Relaxed surfaces of MgAl6O10 (Cm)

Miller indices refer to the conventional cell with roughly a = 9.9 Å, b = 5.7 Å, c = 23.4 Å, beta = 98.5°. A slab's termination, or an adsorbate's site, needn't be the most stable one. Unless it was free, the lattice is the bulk crystal's, which may come from another functional.

A (001) slab (24 Al, 4 Mg and 40 O atoms), relaxed in r2SCAN with the first 40 atoms held:
68
Lattice="5.6483 0 0 -2.8047 4.9027 0 0 0 35.8942" pbc="T T F"
Al 0.04 3.253 11.614
O 2.777 0.028 12.142
O 4.198 2.478 12.142
O 1.551 2.377 12.177
O -2.638 4.806 12.217
Al 1.459 0.794 13.253
Al 2.879 3.242 13.253
O 2.756 1.678 14.342
O -1.461 4.123 14.438
O 0.15 1.552 14.474
O 1.57 4.002 14.474
Al 0.059 3.242 14.911
Al 5.55 0.057 15.421
Al 2.782 1.662 16.058
O 4.287 0.789 16.716
O 1.324 0.776 16.759
O -0.003 3.278 16.764
O 2.828 3.368 16.759
Al -1.407 4.092 17.843
Al -0.006 1.655 17.851
Al 1.404 4.086 17.851
O 5.62 0.016 18.771
O 1.253 2.549 18.91
O -1.264 2.551 18.907
O 0.001 4.732 18.907
Mg 2.819 1.641 19.621
Al -0.003 3.278 20.209
Mg 5.629 0.011 20.774
O -0.005 1.821 21.375
O -1.259 4.006 21.376
O 1.26 4.003 21.375
O 2.819 1.641 21.522
Al 2.812 0.011 22.538
Al 1.412 2.457 22.538
Al 4.231 2.457 22.538
O -0.001 3.277 23.488
O 1.545 0.907 23.593
O 4.09 0.904 23.589
O 2.823 3.111 23.593
Mg 5.64 0.005 24.323
Al -2.706 4.845 7.399
O 0.116 1.616 7.727
O -1.256 4.004 7.715
O 1.498 4 7.727
O 2.949 1.565 7.839
Al -1.299 2.393 8.642
Al 0.121 4.842 8.642
Al 1.54 2.383 8.666
O 0.113 3.21 9.754
O 1.607 0.809 9.862
O 4.293 0.786 9.895
O 2.94 3.106 9.862
Al -2.665 4.822 10.506
Al 3.034 1.517 11.112
Al 2.823 1.639 24.926
Mg 0.003 3.274 25.445
O 2.821 0.176 26.038
O 1.562 2.37 26.042
O 4.092 2.366 26.038
O 5.645 0.002 26.27
Al 1.416 0.82 27.28
Al 4.235 0.82 27.282
Al 2.835 3.267 27.28
O 2.827 1.637 28.129
O 0.003 1.601 28.225
O -1.426 4.103 28.221
O 1.456 4.105 28.225
Al 0.015 3.268 28.508
